Relaxed crystal structures

Y8C3N (R-3m), relaxed in r2SCAN:
{"group": "R-3m", "cell": {"a": 7.167, "c": 18.263}, "sites": [["Y", "6c", 0, 0, 0.2411], ["Y", "18h", 0.1661, 0.8339, 0.5731], ["C", "9d", 0.5, 0, 0.5], ["N", "3b", 0, 0, 0.5]]}

Y8C3N (R-3m), relaxed in PBEsol:
{"group": "R-3m", "cell": {"a": 7.068, "c": 18.068}, "sites": [["Y", "6c", 0, 0, 0.2417], ["Y", "18h", 0.1658, 0.8342, 0.5735], ["C", "9d", 0.5, 0, 0.5], ["N", "3b", 0, 0, 0.5]]}

Sc8C3N (R-3m), relaxed in r2SCAN:
{"group": "R-3m", "cell": {"a": 6.607, "c": 16.362}, "sites": [["Sc", "6c", 0, 0, 0.243], ["Sc", "18h", 0.1661, 0.8339, 0.575], ["C", "9d", 0.5, 0, 0.5], ["N", "3b", 0, 0, 0.5]]}

Sc8C3N (R-3m), relaxed in r2SCAN:
{"group": "R-3m", "cell": {"a": 6.65, "c": 16.13}, "sites": [["Sc", "6c", 0, 0, 0.2434], ["Sc", "18h", 0.1778, 0.8222, 0.5809], ["C", "9d", 0.5, 0, 0.5], ["N", "3a", 0, 0, 0]]}

Tb4C2N (R-3m), relaxed in r2SCAN:
{"group": "R-3m", "cell": {"a": 3.579, "c": 36.938}, "sites": [["Tb", "6c", 0, 0, 0.1131], ["Tb", "6c", 0, 0, 0.2957], ["C", "6c", 0, 0, 0.4149], ["N", "3a", 0, 0, 0]]}

Tb4C2N (C2/m), relaxed in r2SCAN:
{"group": "C2/m", "cell": {"a": 11.827, "b": 3.607, "c": 6.296, "beta": 101.15}, "sites": [["Tb", "4i", 0.1251, 0, 0.391], ["Tb", "4i", 0.3623, 0, 0.1428], ["C", "4i", 0.7503, 0, 0.2487], ["N", "2d", 0, 0.5, 0.5]]}
